Relaxed surfaces of HfTi4N5 (I4/m)

Miller indices refer to the conventional cell with roughly a = 6.8 Å, c = 4.3 Å. A slab's termination, or an adsorbate's site, needn't be the most stable one. Unless it was free, the lattice is the bulk crystal's, which may come from another functional.

A (310) slab (4 Hf, 20 N and 16 Ti atoms), relaxed in RPBE:
40
Lattice="4.354 0 0 2.177 10.8667 0 0 0 21.5832" pbc="T T F"
N 2.177 0.055 7.479
N 4.354 2.18 7.501
N 2.177 4.347 7.5
N 4.354 6.474 7.501
N 2.177 8.686 7.458
Hf 4.354 8.694 7.568
Ti 4.354 0.102 7.673
Ti 2.177 2.173 7.68
Ti 4.354 4.318 7.686
Ti 2.177 6.467 7.704
N 4.354 8.703 9.648
N 2.177 10.864 9.63
Ti 2.177 0.03 9.716
N 2.177 2.14 9.694
Ti 4.354 2.171 9.715
N 4.354 4.354 9.703
N 2.177 6.54 9.699
Hf 2.177 4.335 9.77
Ti 4.354 6.542 9.765
Ti 2.177 8.655 9.771
Hf 4.354 0.012 11.813
Ti 2.177 6.558 11.813
Ti 4.354 8.671 11.818
Ti 2.177 2.176 11.868
N 4.354 2.207 11.889
Ti 4.354 4.317 11.867
N 4.354 6.51 11.936
N 2.177 8.673 11.884
N 4.354 10.86 11.88
N 2.177 4.349 11.953
Ti 2.177 0.029 13.897
Ti 4.354 2.173 13.904
Ti 2.177 4.244 13.91
Ti 2.177 8.747 13.879
Hf 4.354 6.519 14.015
N 0 -0.001 14.083
N 2.177 2.167 14.082
N 4.354 4.291 14.104
N 2.177 6.527 14.125
N 4.354 8.739 14.082

A (310) slab with H added as an adsorbate (1 H, 8 Hf, 40 N and 32 Ti atoms), relaxed in RPBE with the first 40 atoms held:
81
Lattice="8.7079 0 0 2.177 10.8667 0 0 0 21.5832" pbc="T T F"
N 2.177 0.055 6.229
N 6.531 0.055 6.229
N 2.177 4.347 6.25
N 6.531 4.347 6.25
N 2.177 8.686 6.208
N 6.531 8.686 6.208
N 4.354 2.18 6.251
N 8.708 2.18 6.251
N 4.354 6.474 6.251
N 8.708 6.474 6.251
Hf 4.354 8.694 6.318
Hf 8.708 8.694 6.318
Ti 4.354 0.102 6.423
Ti 8.708 0.102 6.423
Ti 2.177 2.173 6.43
Ti 6.531 2.173 6.43
Ti 4.354 4.318 6.436
Ti 8.708 4.318 6.436
Ti 2.177 6.467 6.454
Ti 6.531 6.467 6.454
N 2.177 2.14 8.444
N 6.531 2.14 8.444
N 2.177 6.54 8.449
N 6.531 6.54 8.449
N 4.354 8.703 8.398
N 8.708 8.703 8.398
N 2.177 10.864 8.38
N 6.531 10.864 8.38
Ti 2.177 0.03 8.466
Ti 6.531 0.03 8.466
Ti 4.354 2.171 8.465
Ti 8.708 2.171 8.465
Hf 2.177 4.335 8.52
Hf 6.531 4.335 8.52
N 4.354 4.354 8.453
N 8.708 4.354 8.453
Ti 4.354 6.542 8.515
Ti 8.708 6.542 8.515
Ti 2.177 8.655 8.521
Ti 6.531 8.655 8.521
Hf 0.002 0.009 10.56
Hf 4.351 0.007 10.555
Ti 2.175 2.177 10.601
N 4.352 2.221 10.646
Ti 6.532 2.174 10.606
N 8.709 2.212 10.642
Ti 8.705 4.332 10.606
Ti 4.356 4.392 10.624
Ti 2.251 6.557 10.587
Ti 6.458 6.552 10.588
Ti 4.352 8.618 10.593
N 2.18 8.67 10.635
N 6.529 8.668 10.636
Ti 8.711 8.668 10.566
N 4.355 10.854 10.63
N 8.707 10.858 10.629
N 6.529 4.347 10.704
N 2.179 4.35 10.705
N 4.354 6.519 10.691
N 8.708 6.518 10.678
Ti 2.181 0.048 12.641
Ti 6.527 0.034 12.644
Ti 4.353 2.178 12.64
Ti 8.71 2.18 12.648
Ti 2.18 8.747 12.629
Ti 6.528 8.746 12.627
Ti 2.175 4.247 12.657
Ti 6.534 4.249 12.659
N 0.002 0.003 12.824
N 4.351 0.004 12.821
N 2.178 2.172 12.823
N 6.529 2.172 12.822
N 4.356 4.294 12.826
N 8.707 4.298 12.847
N 2.18 6.535 12.818
N 6.529 6.534 12.817
Hf 8.708 6.522 12.751
N 4.352 8.74 12.808
N 8.709 8.739 12.826
Hf 4.354 6.52 13.094
H 4.354 6.518 15.003

A (310) slab with H added as an adsorbate (1 H, 8 Hf, 40 N and 32 Ti atoms), relaxed in RPBE with the first 40 atoms held:
81
Lattice="8.7079 0 0 2.177 10.8667 0 0 0 21.5832" pbc="T T F"
N 2.177 0.055 6.229
N 6.531 0.055 6.229
N 2.177 4.347 6.25
N 6.531 4.347 6.25
N 2.177 8.686 6.208
N 6.531 8.686 6.208
N 4.354 2.18 6.251
N 8.708 2.18 6.251
N 4.354 6.474 6.251
N 8.708 6.474 6.251
Hf 4.354 8.694 6.318
Hf 8.708 8.694 6.318
Ti 4.354 0.102 6.423
Ti 8.708 0.102 6.423
Ti 2.177 2.173 6.43
Ti 6.531 2.173 6.43
Ti 4.354 4.318 6.436
Ti 8.708 4.318 6.436
Ti 2.177 6.467 6.454
Ti 6.531 6.467 6.454
N 2.177 2.14 8.444
N 6.531 2.14 8.444
N 2.177 6.54 8.449
N 6.531 6.54 8.449
N 4.354 8.703 8.398
N 8.708 8.703 8.398
N 2.177 10.864 8.38
N 6.531 10.864 8.38
Ti 2.177 0.03 8.466
Ti 6.531 0.03 8.466
Ti 4.354 2.171 8.465
Ti 8.708 2.171 8.465
Hf 2.177 4.335 8.52
Hf 6.531 4.335 8.52
N 4.354 4.354 8.453
N 8.708 4.354 8.453
Ti 4.354 6.542 8.515
Ti 8.708 6.542 8.515
Ti 2.177 8.655 8.521
Ti 6.531 8.655 8.521
Hf 4.354 0.008 10.557
Ti 2.17 2.165 10.6
N 4.352 2.209 10.64
Ti 6.536 2.171 10.608
N 8.709 2.2 10.641
Ti 4.358 4.328 10.612
Ti 8.703 4.328 10.61
Ti 2.178 6.589 10.568
Ti 6.53 6.561 10.563
N 2.177 8.67 10.64
Ti 4.316 8.673 10.584
N 6.531 8.672 10.631
Ti 8.746 8.675 10.584
Hf 2.176 10.846 10.568
N 4.354 10.858 10.638
N 8.708 10.86 10.637
N 2.176 4.344 10.7
N 6.532 4.348 10.703
N 4.353 6.517 10.692
N 8.709 6.519 10.693
Ti 4.349 2.18 12.647
Ti 8.713 2.174 12.644
Ti 2.174 4.249 12.647
Ti 6.53 8.742 12.621
Ti 2.195 0.036 12.655
Ti 6.513 0.037 12.656
Ti 6.534 4.245 12.658
N 4.354 0.005 12.829
N 8.706 0.021 12.824
N 2.177 2.171 12.824
N 6.53 2.177 12.826
N 4.354 4.293 12.847
N 8.708 4.295 12.847
N 2.177 6.491 12.817
Hf 4.345 6.525 12.776
Hf 8.716 6.527 12.777
N 4.369 8.744 12.804
N 8.691 8.746 12.804
N 6.531 6.537 12.868
Ti 2.177 8.792 12.866
H 2.176 8.675 14.645
